Relaxed structures: SiH on BiITe

In the stack, the two sheets are strained by up to about 3% to share a cell.

The stack (Bi3H8I3Si8Te3), relaxed in r2SCAN+rVV10:
25
Lattice="7.6291 0 0 3.8145 6.607 0 0 0 24.3608" pbc="T T F"
I 6.359 2.202 7.015
I 10.171 4.406 7.016
I 6.357 6.605 7.016
Bi 0 0 9.08
Bi 3.814 2.202 9.081
Bi 7.629 4.405 9.081
Te 5.082 0.005 10.771
Te 1.279 2.201 10.766
Te 5.083 4.401 10.774
H 4.124 2.372 13.639
H 7.934 2.373 13.648
H 6.034 5.679 13.642
H 9.849 5.673 13.645
Si 4.124 2.372 15.132
Si 7.937 2.373 15.14
Si 6.033 5.677 15.135
Si 9.848 5.674 15.137
Si 0.31 0.17 15.878
Si 4.126 0.17 15.877
Si 2.217 3.473 15.877
Si 6.031 3.474 15.877
H 0.31 0.17 17.369
H 4.125 0.17 17.368
H 2.217 3.473 17.369
H 6.03 3.474 17.369
